Relaxed structures: P63/mmc AuSn(10-11) on Cmcm CaAg(010)

4 cells of AuSn(10-11) on 6 of CaAg(010), with [01-1-1] along [20-1]; the film is strained by +0.5% and −4.3% in the plane and +2.9% along its normal. The learned potential PET-MAD placed the film on the substrate, for up to three pairs of terminations. DFT then relaxed up to 6 Å on each side of the interface, with the rest of the substrate held and the rest of the film rigid, and the same atoms of each slab alone.

The interface (36 Ag, 32 Au, 36 Ca and 32 Sn atoms), relaxed in r2SCAN+rVV10:
136
Lattice="7.9589 4.6953 0 -7.9589 9.3906 0 0 0 40.32" pbc="T T F"
Ca 0.002 1.175 6.51
Ca -3.978 5.87 6.51
Ca 0.002 5.87 6.51
Ca 3.981 5.87 6.51
Ca -3.978 10.566 6.51
Ca 0.002 10.566 6.51
Ag -1.992 3.523 7.284
Ag 1.988 3.523 7.284
Ag 5.967 3.523 7.284
Ag -5.971 8.218 7.284
Ag -1.992 8.218 7.284
Ag 1.988 8.218 7.284
Ag 1.99 1.174 8.903
Ag -1.99 5.869 8.903
Ag 1.99 5.869 8.903
Ag 5.969 5.869 8.903
Ag -1.99 10.565 8.903
Ag 1.99 10.565 8.903
Ca -0.003 3.521 9.666
Ca 3.976 3.521 9.666
Ca -3.983 8.216 9.666
Ca -0.003 8.216 9.666
Ca 3.976 8.216 9.666
Ca -0.003 12.912 9.666
Ca 1.99 1.174 12.073
Ca -1.99 5.869 12.073
Ca 1.99 5.869 12.073
Ca 5.969 5.869 12.073
Ca -1.99 10.565 12.073
Ca 1.99 10.565 12.073
Ag 0 3.521 12.849
Ag 3.979 3.521 12.849
Ag -3.979 8.217 12.849
Ag 0 8.217 12.849
Ag 3.979 8.217 12.849
Ag 0 12.912 12.849
Ag 0 1.174 14.497
Ag -3.979 5.869 14.497
Ag 0 5.869 14.497
Ag 3.979 5.869 14.497
Ag -3.979 10.565 14.497
Ag 0 10.565 14.497
Ca -1.99 3.522 15.273
Ca 1.99 3.521 15.273
Ca 5.969 3.521 15.273
Ca -5.969 8.217 15.273
Ca -1.99 8.217 15.273
Ca 1.99 8.217 15.273
Ca 0.073 5.823 17.646
Ca 3.967 5.882 17.635
Ca -4.081 5.873 17.703
Ca -3.984 10.521 17.733
Ca 0.04 10.621 17.668
Ca -0.022 1.187 17.766
Ag -2.076 3.498 18.432
Ag -1.81 8.227 18.422
Ag 5.872 3.541 18.543
Ag 2.051 3.447 18.551
Ag -6.028 8.227 18.584
Ag 1.918 8.283 18.614
Ag -1.977 5.854 19.842
Ag 2.141 5.867 19.976
Ag -1.837 10.536 19.995
Ag 5.779 5.927 20.108
Ag -5.945 10.533 20.223
Ag 1.768 10.595 20.287
Ca -3.798 8.094 20.895
Ca -0.16 3.643 21.031
Ca -0.198 13.105 21.119
Ca 3.938 8.375 21.201
Ca 3.939 3.392 21.298
Ca 0.076 7.887 21.27
Au -2.084 5.955 22.538
Au 1.96 5.175 22.568
Au -5.957 7.346 22.701
Sn -2.344 10.396 22.694
Au 6.641 6.103 22.77
Au -5.037 10.008 22.899
Au -1.821 12.771 23.665
Sn 1.334 2.721 23.762
Sn 1.335 9.711 23.757
Au 2.815 7.453 23.939
Sn -2.414 3.685 24.021
Au -1.177 8.451 24.066
Sn 4.224 5.154 24.33
Sn 0.171 6.115 24.416
Sn -3.731 7.393 24.374
Sn -7.357 9.062 24.433
Au 3.675 2.453 25.291
Au -0.454 10.912 25.512
Au 3.546 9.617 25.644
Au -0.336 3.656 25.74
Sn -5.045 9.65 26.755
Sn 6.816 6.028 26.894
Sn 2.857 7.204 26.896
Sn -1.106 8.472 26.882
Au 4.276 4.811 27.115
Au 0.291 6.016 27.226
Au -3.708 7.208 27.199
Au 0.342 13.071 27.17
Sn -2.287 11.834 27.41
Sn 1.825 3.585 27.493
Sn -2.259 4.809 27.525
Sn 1.67 10.666 27.468
Au 1.026 1.204 28.762
Au 5.006 7.073 28.762
Au 1.026 8.247 28.762
Au -2.953 9.421 28.762
Sn 4.24 4.689 30.089
Sn 0.261 5.863 30.089
Sn -3.719 7.037 30.089
Sn 0.26 12.906 30.089
Au 1.698 3.451 30.403
Au -2.281 4.624 30.403
Au 1.698 10.494 30.403
Au -2.282 11.667 30.403
Sn -0.827 2.244 30.638
Sn 3.152 8.113 30.638
Sn -0.827 9.287 30.638
Sn -4.806 10.46 30.638
Au 6.383 4.6 31.961
Au 2.403 5.774 31.961
Au -1.576 6.948 31.961
Au -5.556 8.122 31.961
Sn 1.65 3.442 33.344
Sn -2.33 4.616 33.344
Sn 1.65 10.485 33.344
Sn -2.33 11.659 33.344
Au -0.833 2.361 33.461
Au 3.146 8.23 33.461
Au -0.833 9.404 33.461
Au -4.812 10.578 33.461
Sn 4.573 5.765 33.839
Sn 0.593 6.939 33.839
Sn -3.386 8.113 33.839
Sn -7.366 9.286 33.839

The strained slab of P63/mmc AuSn(10-11) alone (32 Au and 32 Sn atoms), relaxed in r2SCAN+rVV10:
64
Lattice="7.9589 4.6953 0 -7.9589 9.3906 0 0 0 25.6" pbc="T T F"
Au 6.165 3.859 7.298
Au 2.185 5.033 7.298
Au -1.795 6.206 7.299
Au -5.774 7.381 7.298
Sn 1.352 2.622 7.878
Sn -2.628 3.795 7.877
Sn 1.352 9.664 7.878
Sn -2.627 10.838 7.878
Au -1.103 1.585 8.511
Au 2.877 7.454 8.511
Au -1.102 8.628 8.511
Au -5.082 9.802 8.511
Sn 4.355 5.085 8.912
Sn 0.376 6.26 8.913
Sn -3.604 7.434 8.913
Sn 0.375 13.303 8.913
Au 3.529 2.661 10.05
Au -0.449 3.834 10.05
Au 3.529 9.704 10.049
Au -0.451 10.878 10.049
Sn -1.193 1.434 11.384
Sn 2.787 7.303 11.384
Sn -1.193 8.477 11.384
Sn -5.172 9.651 11.384
Au 4.194 4.886 11.75
Au 0.214 6.06 11.751
Au -3.765 7.234 11.75
Au 0.215 13.103 11.751
Sn 1.662 3.663 11.988
Sn -2.317 4.836 11.988
Sn 1.662 10.705 11.988
Sn -2.317 11.879 11.988
Au 0.953 1.259 13.281
Au 4.932 7.128 13.281
Au 0.953 8.302 13.281
Au -3.027 9.476 13.281
Sn 4.166 4.744 14.608
Sn 0.187 5.918 14.608
Sn -3.792 7.092 14.608
Sn 0.187 12.961 14.608
Au 1.625 3.506 14.922
Au -2.355 4.679 14.922
Au 1.625 10.549 14.922
Au -2.355 11.723 14.922
Sn -0.901 2.299 15.157
Sn 3.079 8.168 15.157
Sn -0.9 9.342 15.157
Sn -4.88 10.515 15.157
Au 6.309 4.655 16.48
Au 2.33 5.829 16.48
Au -1.65 7.003 16.48
Au -5.629 8.177 16.48
Sn 1.576 3.497 17.863
Sn -2.403 4.671 17.863
Sn 1.576 10.54 17.863
Sn -2.403 11.714 17.863
Au -0.907 2.416 17.98
Au 3.073 8.285 17.98
Au -0.907 9.459 17.98
Au -4.886 10.633 17.98
Sn 4.499 5.82 18.358
Sn 0.52 6.994 18.358
Sn -3.46 8.167 18.358
Sn -7.439 9.341 18.358

The interface (36 Ag, 32 Au, 36 Ca and 32 Sn atoms), relaxed in r2SCAN+rVV10:
136
Lattice="7.9589 4.6953 0 -7.9589 9.3906 0 0 0 40.96" pbc="T T F"
Ca 0.002 1.175 6.699
Ca -3.978 5.87 6.699
Ca 0.002 5.87 6.699
Ca 3.981 5.87 6.699
Ca -3.978 10.566 6.699
Ca 0.002 10.566 6.699
Ag -1.992 3.523 7.473
Ag 1.988 3.523 7.473
Ag 5.967 3.523 7.473
Ag -5.971 8.218 7.473
Ag -1.992 8.218 7.473
Ag 1.988 8.218 7.473
Ag 1.99 1.174 9.091
Ag -1.99 5.869 9.091
Ag 1.99 5.869 9.091
Ag 5.969 5.869 9.091
Ag -1.99 10.565 9.091
Ag 1.99 10.565 9.091
Ca -0.003 3.521 9.855
Ca 3.976 3.521 9.855
Ca -3.983 8.216 9.855
Ca -0.003 8.216 9.855
Ca 3.976 8.216 9.855
Ca -0.003 12.912 9.855
Ca 1.99 1.174 12.262
Ca -1.99 5.869 12.262
Ca 1.99 5.869 12.262
Ca 5.969 5.869 12.262
Ca -1.99 10.565 12.262
Ca 1.99 10.565 12.262
Ag 0 3.521 13.037
Ag 3.979 3.521 13.037
Ag -3.979 8.217 13.037
Ag 0 8.217 13.037
Ag 3.979 8.217 13.037
Ag 0 12.912 13.037
Ag 0 1.174 14.686
Ag -3.979 5.869 14.686
Ag 0 5.869 14.686
Ag 3.979 5.869 14.686
Ag -3.979 10.565 14.686
Ag 0 10.565 14.686
Ca -1.99 3.522 15.462
Ca 1.99 3.521 15.462
Ca 5.969 3.521 15.462
Ca -5.969 8.217 15.462
Ca -1.99 8.217 15.462
Ca 1.99 8.217 15.462
Ca 0.047 1.186 17.873
Ca -4.021 5.882 17.905
Ca -0.008 5.886 17.907
Ca 3.909 5.893 17.869
Ca -0.004 10.53 17.916
Ca -3.948 10.57 17.906
Ag -2.072 3.534 18.618
Ag 2.021 3.533 18.649
Ag -1.91 12.921 18.606
Ag -5.967 8.244 18.684
Ag -2.034 8.237 18.73
Ag 1.938 8.197 18.757
Ag 5.902 5.889 20.178
Ag -2.009 5.83 20.292
Ag 1.941 10.587 20.34
Ag -5.822 10.607 20.393
Ag -1.946 10.615 20.381
Ag 1.94 5.822 20.503
Ca -0.04 3.393 20.946
Ca 4.09 3.589 21.004
Ca 3.889 8.254 21.148
Ca 0.082 13.042 21.134
Ca -0.114 8.131 21.199
Ca -4.013 8.218 21.18
Sn 5.463 5.825 23.011
Au -4.439 10.745 23.009
Sn -1.713 5.609 23.125
Sn 2.185 11.068 23.165
Sn -1.867 11.822 23.221
Sn 2.054 4.186 23.269
Sn 0.986 0.724 23.725
Au -0.064 9.646 23.698
Au -0.599 2.975 23.765
Sn 1.762 7.533 23.797
Sn -2.644 8.765 23.941
Au 4.492 8.176 23.98
Au 4.364 4 24.852
Au 0.324 12.322 24.906
Au -3.7 6.299 24.982
Au 0.356 5.348 25.068
Sn -4.392 11.076 26.181
Sn -0.383 2.906 26.5
Sn 3.591 8.764 26.499
Sn -0.382 9.988 26.452
Au 5.029 6.313 26.562
Au 1.059 7.541 26.639
Au -6.923 9.868 26.581
Au -2.961 8.693 26.677
Sn 6.433 3.939 26.862
Sn 2.532 5.092 26.897
Sn -1.517 6.332 26.933
Sn -5.503 7.456 26.863
Au 1.742 2.739 28.239
Au -2.238 3.913 28.239
Au 1.742 9.782 28.239
Au -2.238 10.956 28.239
Sn 4.949 6.23 29.544
Sn 0.969 7.403 29.544
Sn -3.01 8.577 29.544
Sn -6.99 9.751 29.544
Au 6.395 3.819 29.817
Au 2.416 4.993 29.817
Au -1.564 6.167 29.817
Au -5.543 7.341 29.817
Sn 3.858 2.572 30.137
Sn -0.121 3.746 30.137
Sn -4.101 4.92 30.137
Sn -0.121 10.789 30.137
Au -0.891 1.387 31.478
Au 3.088 7.256 31.478
Au -0.891 8.43 31.478
Au -4.871 9.604 31.478
Sn 2.333 4.796 32.638
Sn -1.647 5.97 32.638
Sn -5.626 7.144 32.638
Sn -1.647 13.013 32.638
Au 3.801 2.455 33.077
Au -0.179 3.629 33.077
Au 3.801 9.498 33.077
Au -0.179 10.672 33.077
Sn 1.31 1.374 33.498
Sn 5.289 7.243 33.498
Sn 1.31 8.417 33.498
Sn -2.67 9.591 33.498
Au 4.516 4.864 34.282
Au 0.536 6.038 34.282
Au -3.443 7.211 34.282
Au 0.536 13.081 34.282

The strained slab of P63/mmc AuSn(10-11) alone (32 Au and 32 Sn atoms), relaxed in r2SCAN+rVV10:
64
Lattice="7.9589 4.6953 0 -7.9589 9.3906 0 0 0 25.6" pbc="T T F"
Sn 2.073 4.088 7.219
Sn -1.903 5.267 7.219
Sn 2.076 11.146 7.223
Sn -1.908 12.318 7.225
Au -0.501 2.852 7.658
Au 3.479 8.725 7.659
Au -0.494 9.902 7.659
Au -4.473 11.069 7.658
Sn 0.996 0.622 7.81
Sn 4.969 6.49 7.805
Sn 0.992 7.664 7.804
Sn -2.98 8.838 7.81
Au 4.265 4.118 9.066
Au 0.295 5.288 9.061
Au -3.684 6.462 9.06
Au 0.289 12.335 9.064
Sn -0.447 2.953 10.447
Sn 3.532 8.823 10.447
Sn -0.448 9.996 10.448
Sn -4.428 11.168 10.447
Au 4.963 6.436 10.685
Au 0.983 7.61 10.684
Au -2.996 8.781 10.688
Au -6.976 9.955 10.689
Sn 6.403 4.027 10.977
Sn 2.424 5.202 10.979
Sn -1.552 6.372 10.975
Sn -5.533 7.546 10.974
Au 1.69 2.796 12.316
Au -2.29 3.97 12.316
Au 1.69 9.839 12.316
Au -2.29 11.013 12.316
Sn 4.896 6.287 13.621
Sn 0.917 7.46 13.621
Sn -3.062 8.634 13.621
Sn -7.042 9.808 13.621
Au 6.343 3.876 13.894
Au 2.364 5.05 13.894
Au -1.616 6.224 13.894
Au -5.595 7.398 13.894
Sn 3.806 2.629 14.214
Sn -0.173 3.803 14.214
Sn -4.153 4.977 14.214
Sn -0.173 10.846 14.214
Au -0.943 1.444 15.555
Au 3.036 7.313 15.555
Au -0.943 8.487 15.555
Au -4.923 9.661 15.555
Sn 2.281 4.853 16.715
Sn -1.699 6.027 16.715
Sn -5.678 7.201 16.715
Sn -1.699 13.07 16.715
Au 3.749 2.512 17.154
Au -0.231 3.686 17.154
Au 3.749 9.555 17.154
Au -0.231 10.729 17.154
Sn 1.258 1.431 17.575
Sn 5.237 7.3 17.575
Sn 1.258 8.474 17.575
Sn -2.722 9.648 17.575
Au 4.464 4.921 18.359
Au 0.484 6.095 18.359
Au -3.495 7.269 18.359
Au 0.484 13.138 18.359
